Orthorhombic LaPtAlGe from first principles

The starting structure is a guess, made by putting other elements into another crystal's structure, and relaxing or resizing it with learned potentials.

VASP relaxed the cell in r2SCAN, with PBE PAW potentials (Al, Ge_d, La, Pt), a 500 eV cutoff, Gaussian smearing of 0.1 eV. A copy was also relaxed with PBEsol (VASP) and the machine-learned potential MACE-MPA-0.

Computing times, on virtual CPUs of a shared Intel Xeon server
Method | k-points | One run
r2SCAN (VASP) | 9×9×9 | not given
r2SCAN (GPAW) | 9×9×9 | 57 min on 8 CPUs
PBEsol (VASP) | 9×9×9 | not given
r2SCAN+rVV10 (VASP) | 9×9×9 | not given
TM (VASP) | 9×9×9 | not given
MACE-MPA-0 | n/a | under 1 s on 1 CPU
One run is the wall time to compute the 8-atom cell from scratch, at fixed geometry with those k-points, plus any analysis of its bands, orbitals and charges, which differs between methods.

The density of states is a broadened average over interpolated bands, and can be 20% or more from the value at the Fermi level itself. The k-mesh alone can make changes of about 3% in the density of states, so its trend here is hardly resolved.

The crystal is orthorhombic, Cmcm (No. 63), with a = 4.345 Å, b = 17.983 Å, c = 4.313 Å. Its sites are Al 4c (0, 0.2502, 1/4); Ge 4c (0, 0.5389, 1/4); La 4c (0, 0.1022, 3/4); Pt 4c (0, 0.6761, 1/4).

Property | r2SCAN | PBEsol | MACE-MPA-0
Formation energy (eV/atom) | −1.146 | −1.048 | −1.052
Volume per atom (Å³) | 21.06 | 20.58 | 21.36
Density of states at E_F (states/eV per atom) | 0.58 | 0.63 | n/a

It has no band gap in r2SCAN.

At 0 K, MACE-MPA-0 finds a vibration that is very soft or unstable.